Relaxed crystal structures

GaSn2As (I-42d), relaxed in r2SCAN+rVV10:
{"group": "I-42d", "cell": {"a": 6.119, "c": 12.274}, "sites": [["Ga", "4a", 0, 0, 0], ["Sn", "8d", 0.2415, 0.25, 0.125], ["As", "4b", 0, 0, 0.5]]}
